Relaxed surfaces of RuBe3 (I4/mmm)

Miller indices refer to the conventional cell with roughly a = 3.3 Å, c = 6.9 Å. A slab's termination, or an adsorbate's site, needn't be the most stable one. Unless it was free, the lattice is the bulk crystal's, which may come from another functional.

A (001) slab (24 Be and 8 Ru atoms), relaxed in r2SCAN:
32
Lattice="3.1597 0 0 0 6.3195 0 0 0 29.4077" pbc="T T F"
Be 1.489 1.581 7.734
Be 1.489 4.741 7.734
Ru 3.069 0.001 9.017
Ru 3.069 3.161 9.017
Be 1.489 1.581 9.737
Be 1.489 4.741 9.737
Be 1.489 0.001 11.043
Be 3.069 1.581 11.043
Be 1.489 3.161 11.043
Be 3.069 4.741 11.043
Ru 1.489 1.581 12.839
Ru 1.489 4.741 12.839
Be 3.069 0.001 12.941
Be 3.069 3.161 12.941
Be 1.489 0.001 14.708
Be 3.069 1.581 14.708
Be 1.489 3.161 14.708
Be 3.069 4.741 14.708
Be 1.489 1.581 16.476
Be 1.489 4.741 16.476
Ru 3.069 0.001 16.578
Ru 3.069 3.161 16.578
Be 1.489 0.001 18.373
Be 3.069 1.581 18.373
Be 1.489 3.161 18.373
Be 3.069 4.741 18.373
Be 3.069 0.001 19.679
Be 3.069 3.161 19.679
Ru 1.489 1.581 20.4
Ru 1.489 4.741 20.4
Be 3.069 0.001 21.683
Be 3.069 3.161 21.683

A (001) slab (12 Be and 4 Ru atoms), relaxed in r2SCAN with the first 8 atoms held:
16
Lattice="3.1597 0 0 0 3.1597 0 0 0 27.5343" pbc="T T F"
Be 1.58 0 10.957
Be 0 1.58 10.957
Ru 0 0 12.83
Be 1.58 1.58 12.83
Be 1.58 0 14.704
Be 0 1.58 14.704
Be 0 0 16.577
Ru 1.58 1.58 16.577
Be 1.58 0 7.247
Be 0 1.58 7.247
Be 0 0 8.783
Ru 1.58 1.58 9.09
Be 1.58 0 18.467
Be 0 1.58 18.467
Be 1.58 1.58 20.068
Ru 0 0 20.218
